Relaxed structures: Pbam Bi2Al4O9(010) on R-3m Bi2Te2S(0001)

3 cells of Bi2Al4O9(010) on 8 of Bi2Te2S(0001), with [100] along [10-10]; the film is strained by +0.0% and −4.1% in the plane and +1.7% along its normal. The learned potential PET-MAD placed the film on the substrate, for up to three pairs of terminations. DFT then relaxed up to 6 Å on each side of the interface, with the rest of the substrate held and the rest of the film rigid, and the same atoms of each slab alone.

The strained slab of Pbam Bi2Al4O9(010) alone (60 Al, 30 Bi and 135 O atoms), relaxed in r2SCAN+rVV10:
225
Lattice="0 7.3771 0 -17.0368 0 0 0 0 35.84" pbc="T T F"
Bi -15.437 4.149 7.102
Bi -9.758 4.149 7.102
Bi -4.079 4.149 7.102
O -11.508 3.203 7.374
O -5.829 3.203 7.374
O -0.15 3.203 7.374
O -14.286 2.936 8.26
O -8.607 2.937 8.261
O -2.928 2.937 8.261
Al -12.677 3.522 8.619
Al -6.998 3.522 8.619
Al -1.319 3.522 8.619
O -12.757 5.305 8.861
O -7.078 5.305 8.861
O -1.399 5.305 8.861
O -15.616 5.361 8.851
O -9.937 5.361 8.851
O -4.258 5.361 8.851
Al -14.134 6.172 9.76
Al -11.358 6.193 9.752
Al -8.456 6.172 9.76
Al -5.679 6.193 9.752
Al -2.776 6.172 9.76
Al 0 6.193 9.752
O -12.739 7.351 10.133
O -7.06 7.351 10.133
O -1.381 7.351 10.133
O -12.217 2.841 10.163
O -6.538 2.841 10.163
O -0.859 2.841 10.163
O -15.574 7.27 10.241
O -9.895 7.27 10.241
O -4.216 7.27 10.241
Bi -15.686 3.436 11.027
Bi -10.008 3.436 11.027
Bi -4.329 3.436 11.027
Al -12.655 1.44 11.089
Al -6.976 1.44 11.089
Al -1.297 1.44 11.089
O -14.126 5.226 11.328
O -8.447 5.226 11.328
O -2.768 5.226 11.328
O -16.995 5.252 11.349
O -11.316 5.252 11.349
O -5.637 5.252 11.348
O -14.118 1.481 12.097
O -8.439 1.481 12.097
O -2.76 1.481 12.096
O -16.938 1.415 12.175
O -11.259 1.415 12.175
O -5.58 1.415 12.175
Al -12.735 5.016 12.425
Al -7.056 5.016 12.425
Al -1.377 5.016 12.425
Bi -15.502 7.202 12.399
Bi -9.823 7.202 12.399
Bi -4.144 7.202 12.399
O -12.708 3.415 13.086
O -7.029 3.415 13.085
O -1.35 3.415 13.085
O -15.571 3.499 13.2
O -9.892 3.499 13.2
O -4.213 3.499 13.2
Al -17.02 2.397 13.803
Al -14.081 2.395 13.803
Al -11.341 2.397 13.803
Al -8.402 2.395 13.803
Al -5.662 2.397 13.803
Al -2.724 2.395 13.803
O -12.713 6.084 13.803
O -7.034 6.084 13.803
O -1.355 6.084 13.803
O -15.551 1.291 14.355
O -9.872 1.291 14.355
O -4.193 1.291 14.355
O -12.71 1.382 14.523
O -7.032 1.382 14.523
O -1.353 1.382 14.523
Bi -15.551 4.939 15.195
Bi -9.872 4.939 15.195
Bi -4.193 4.939 15.195
Al -12.711 7.152 15.172
Al -7.032 7.152 15.172
Al -1.353 7.152 15.172
O -16.966 3.328 15.492
O -14.136 3.327 15.49
O -11.288 3.328 15.492
O -8.457 3.327 15.49
O -5.609 3.328 15.492
O -2.779 3.327 15.49
O -16.966 7.013 16.235
O -14.135 7.014 16.237
O -11.287 7.013 16.235
O -8.456 7.014 16.237
O -5.608 7.013 16.235
O -2.777 7.014 16.237
Bi -15.551 1.249 16.529
Bi -9.872 1.249 16.529
Bi -4.193 1.249 16.529
Al -12.712 3.463 16.554
Al -7.034 3.463 16.554
Al -1.355 3.463 16.554
O -12.712 5.07 17.202
O -7.033 5.07 17.202
O -1.354 5.07 17.202
O -15.552 4.982 17.366
O -9.873 4.982 17.366
O -4.194 4.982 17.366
O -12.713 2.396 17.923
O -7.034 2.396 17.923
O -1.355 2.396 17.923
Al -17.022 6.084 17.924
Al -14.082 6.084 17.923
Al -11.343 6.084 17.924
Al -8.402 6.084 17.923
Al -5.664 6.084 17.924
Al -2.724 6.084 17.923
O -15.552 7.188 18.476
O -9.873 7.188 18.476
O -4.194 7.188 18.476
O -12.712 7.098 18.643
O -7.033 7.098 18.643
O -1.355 7.098 18.643
Al -12.712 1.328 19.292
Al -7.033 1.328 19.292
Al -1.354 1.328 19.292
Bi -15.551 3.54 19.314
Bi -9.872 3.54 19.314
Bi -4.193 3.54 19.314
O -16.966 5.151 19.61
O -14.137 5.153 19.611
O -11.287 5.151 19.61
O -8.458 5.153 19.611
O -5.608 5.151 19.61
O -2.779 5.153 19.611
O -16.967 1.467 20.356
O -14.136 1.464 20.356
O -11.288 1.467 20.356
O -8.457 1.464 20.356
O -5.609 1.467 20.356
O -2.778 1.464 20.356
Bi -15.553 7.229 20.65
Bi -9.874 7.229 20.65
Bi -4.195 7.229 20.65
Al -12.712 5.017 20.674
Al -7.033 5.017 20.674
Al -1.354 5.017 20.674
O -12.712 3.41 21.323
O -7.033 3.41 21.323
O -1.355 3.41 21.323
O -15.55 3.499 21.486
O -9.871 3.499 21.486
O -4.192 3.499 21.486
Al -17.02 2.397 22.043
Al -14.081 2.395 22.043
Al -11.341 2.397 22.043
Al -8.402 2.395 22.043
Al -5.662 2.397 22.043
Al -2.724 2.395 22.043
O -12.713 6.084 22.044
O -7.034 6.084 22.044
O -1.355 6.084 22.044
O -15.551 1.291 22.596
O -9.872 1.291 22.596
O -4.193 1.291 22.596
O -12.72 1.377 22.757
O -7.042 1.377 22.757
O -1.363 1.377 22.757
Bi -15.605 4.974 23.434
Bi -9.926 4.974 23.434
Bi -4.247 4.974 23.434
Al -12.691 7.155 23.416
Al -7.012 7.155 23.416
Al -1.333 7.155 23.416
O -16.987 3.305 23.746
O -11.308 3.305 23.746
O -5.629 3.305 23.746
O -14.174 3.37 23.664
O -8.495 3.37 23.664
O -2.816 3.37 23.664
O -16.979 6.945 24.512
O -14.114 6.92 24.485
O -11.3 6.945 24.512
O -8.435 6.92 24.485
O -5.621 6.945 24.512
O -2.756 6.92 24.485
Al -12.775 3.354 24.749
Al -7.096 3.354 24.749
Al -1.417 3.354 24.749
Bi -15.421 1.366 24.8
Bi -9.742 1.366 24.8
Bi -4.063 1.366 24.8
O -15.531 4.907 25.588
O -9.852 4.907 25.588
O -4.173 4.907 25.588
O -13.225 1.956 25.678
O -7.546 1.956 25.678
O -1.867 1.956 25.678
O -12.688 4.821 25.699
O -7.009 4.821 25.699
O -1.33 4.821 25.699
Al -16.97 5.996 26.077
Al -14.069 5.979 26.08
Al -11.291 5.996 26.077
Al -8.39 5.979 26.08
Al -5.612 5.996 26.077
Al -2.711 5.979 26.08
O -15.489 6.788 27.003
O -9.81 6.788 27.003
O -4.131 6.788 27.003
O -12.671 6.864 26.968
O -6.992 6.864 26.968
O -1.313 6.864 26.968
Al -12.751 1.268 27.213
Al -7.072 1.268 27.213
Al -1.393 1.268 27.213
O -16.817 1.855 27.548
O -11.139 1.855 27.548
O -5.46 1.855 27.548
O -13.904 1.566 28.476
O -8.225 1.566 28.476
O -2.546 1.566 28.476
Bi -15.673 0.656 28.736
Bi -9.994 0.656 28.736
Bi -4.316 0.656 28.736
